Relaxed point defects in PtSn4 (P3121)

Each is one defect in a periodic cell, named by the atoms that it adds and removes. Nearby atoms may have rearranged, and its site needn't be the most stable one. Unless it was free, the lattice is the bulk crystal's, which may come from another functional.

One interstitial H atom (HPt9Sn36), relaxed in r2SCAN with the lattice free:
46
Lattice="0.0057 -0.0321 8.8006 10.3606 5.9423 8.7855 -0.0242 12.0127 -8.8442" pbc="T T T"
Sn 0.677 11.997 -5.933
Sn 2.611 13.357 -3.934
Sn 1.267 9.781 -2.996
Sn 0.908 4.404 -2.061
Sn 7.803 16.347 -2.087
Sn 4.402 10.411 -2.037
Pt 2.108 11.961 -1.509
Sn 0.928 7.587 -0.968
Sn 4.37 13.569 -1.031
Sn 6.532 11.408 -0.005
Sn 8.155 14.165 -0.041
Sn 2.649 10.594 0.904
Pt 2.426 7.831 1.42
Pt 5.781 13.835 1.375
Sn 0.933 6.007 2.864
Sn 4.131 5.978 2.89
Sn 7.726 11.877 2.93
Sn 4.413 11.966 2.892
Sn 3.361 8.957 3.816
Sn 6.779 14.882 3.777
Pt 2.357 4.135 4.345
Pt 9.281 16.11 4.326
Pt 5.875 10.123 4.369
Sn 6.072 7.335 4.903
Sn 9.568 13.365 4.902
Sn 4.708 3.753 5.792
Sn 3.096 6.552 5.827
Sn 6.583 12.538 5.803
Sn 8.119 9.666 5.952
Pt 5.546 5.931 7.3
Pt 8.999 11.932 7.276
Sn 7.845 7.439 7.89
Sn 4.734 8.157 8.746
Sn 10.033 17.283 8.725
Sn 1.261 2.158 8.763
Sn 3.102 5.359 8.757
Sn 9.554 10.525 9.614
Sn 6.059 4.551 9.696
Pt 9.305 7.763 10.255
Sn 3.316 2.97 10.772
Sn 6.799 8.948 10.766
Sn 10.251 14.91 10.769
Sn 7.82 5.916 11.699
H 9.184 10.556 12.468
Sn 10.193 8.938 12.625
Sn 10.036 6.491 14.639
